Relaxed surfaces of FeCo3B4 (Pm)

Miller indices refer to the conventional cell with roughly a = 5.3 Å, b = 3.0 Å, c = 3.9 Å, beta = 90.0°. A slab's termination, or an adsorbate's site, needn't be the most stable one. Unless it was free, the lattice is the bulk crystal's, which may come from another functional.

A (210) slab (24 B, 18 Co and 6 Fe atoms, net moment 10 μB), relaxed in r2SCAN with the first 16 atoms held:
48
Lattice="3.9221 0 0 -0.0802 7.9567 0 0 0 24.7195" pbc="T T F"
B 2.372 1.227 11.006
B 3.294 5.221 11.024
Co 2.341 3.357 11.168
Co 3.283 7.328 11.16
Fe 0.41 1.724 11.581
Co 1.326 5.693 11.57
B 0.353 3.856 11.746
B 1.347 7.802 11.709
B 3.294 2.942 12.992
B 2.292 6.904 12.974
Co 2.341 1.077 13.136
Co 3.283 5.048 13.128
Co 1.326 3.413 13.538
Fe 0.33 7.401 13.549
B 0.353 1.576 13.714
B 1.347 5.522 13.677
B 3.353 1.8 7.134
B 2.391 5.783 7.133
Co 3.337 3.873 7.245
Co 2.349 7.869 7.331
Co 1.411 2.263 7.639
B 1.408 4.395 7.628
B 0.457 0.433 7.655
Fe 0.4 6.232 7.67
B 2.352 3.506 9.022
B 3.317 7.49 9.044
Co 3.355 1.615 9.193
Co 2.352 5.601 9.215
Co 1.402 0.023 9.596
Fe 0.413 3.993 9.612
B 1.416 2.123 9.732
B 0.36 6.121 9.779
B 2.303 4.616 14.949
B 3.278 0.663 14.963
Co 3.268 2.751 15.108
Co 2.258 6.754 15.129
Co 1.31 1.137 15.485
Fe 0.33 5.14 15.502
B 1.346 3.235 15.665
B 0.267 7.249 15.698
Co 3.274 0.511 17.016
Co 2.254 4.51 17.049
B 2.247 2.359 17.061
B 3.189 6.362 17.115
Co 1.221 6.834 17.41
Fe 0.299 2.89 17.501
B 1.287 0.96 17.555
B 0.296 4.99 17.594
